Relaxed point defects in Li4Be3V3O12Cl (P-43n)

Each is one defect in a periodic cell, named by the atoms that it adds and removes. Nearby atoms may have rearranged, and its site needn't be the most stable one. Unless it was free, the lattice is the bulk crystal's, which may come from another functional.

One O vacancy (Be12Cl4Li16O47V12), relaxed in r2SCANh:
91
Lattice="-8.2882 -8.2882 0 0 8.2882 8.2882 -8.2882 0 -8.2882" pbc="T T T"
Li -15.181 -6.825 -7.139
Li -9.695 -1.458 -6.895
O -9.437 -1.158 -4.956
Cl -12.402 -4.172 -4.196
V -8.289 -2.12 -4.169
Be -10.34 -0.043 -4.141
V -8.345 2.079 -4.063
Be -6.149 -0.136 -4.024
O -7.139 -1.131 -3.36
O -9.415 0.957 -3.322
O -11.297 -0.847 -3.078
O -5.301 0.761 -3.065
O -9.079 -3.081 -3.017
O -7.412 3.044 -2.977
Li -5.557 2.715 -2.753
Li -11.021 -2.766 -2.74
Be -8.274 -4.17 -2.109
V -12.429 -0.039 -2.107
V -4.114 -0.01 -2.091
Be -8.227 4.103 -2.116
Li -9.694 -6.861 -1.473
Li -15.142 -1.458 -1.481
Li -6.876 -1.417 -1.41
Li -9.684 1.372 -1.448
O -9.375 -4.935 -1.192
O -7.152 -3.362 -1.242
O -11.634 1.124 -1.151
O -9.365 3.345 -1.198
O -7.17 4.921 -1.164
O -13.216 -1.185 -1.124
O -4.895 -1.166 -1.132
O -3.338 1.161 -1.143
O -11.308 -2.977 -0.78
O -5.224 2.97 -0.804
V -6.16 -4.131 -0.092
Be -12.397 2.072 -0.074
V -10.341 -4.158 -0.022
Be -12.441 -2.089 -0.016
Be -4.097 -2.079 -0.032
Cl -8.283 -0.038 0.024
Be -4.124 2.064 -0.022
V -10.325 4.128 -0.044
V -6.202 4.123 -0.023
O -5.216 -2.977 0.725
O -11.298 2.961 0.726
O -3.013 2.96 0.749
O -5.244 5.288 0.766
O -13.213 1.193 1.042
O -7.121 -4.922 1.052
O -9.375 -3.398 1.144
O -11.707 -1.169 1.123
O -3.328 -1.175 1.075
O -4.891 1.147 1.08
O -7.159 3.333 1.141
O -9.368 4.897 1.135
Li -9.731 -1.461 1.409
Li -6.835 1.396 1.396
Be -8.246 -4.224 2.018
V -12.482 0.029 2.039
V -4.115 -0.019 2.048
Be -8.269 4.108 2.037
Li -5.559 -2.749 2.676
Li -10.994 2.716 2.673
Li -2.597 2.664 2.658
Li -5.571 5.565 2.675
O -0.641 2.856 2.796
O -7.503 -3.085 2.933
O -9.054 3.003 2.94
O -5.292 -0.803 2.992
O -2.956 0.743 3.026
O -11.308 0.762 3.016
O -7.495 5.212 2.963
O -5.459 7.606 2.966
O -9.456 -1.139 3.33
O -7.11 1.079 3.332
V -8.275 -2.111 4.092
Be -10.354 -0.031 4.101
Be -6.201 -0.035 4.104
V -8.278 2.04 4.106
Cl -4.108 4.153 4.073
O -7.106 -1.147 4.869
O -9.453 1.079 4.877
O -5.304 0.746 5.218
O -2.978 7.485 5.215
O -7.502 3.002 5.275
O -0.747 5.22 5.267
Li -5.537 2.7 5.485
Li -2.685 5.532 5.528
O -5.197 2.987 7.418
O -2.996 5.306 7.469
Cl -8.285 -0.028 8.224
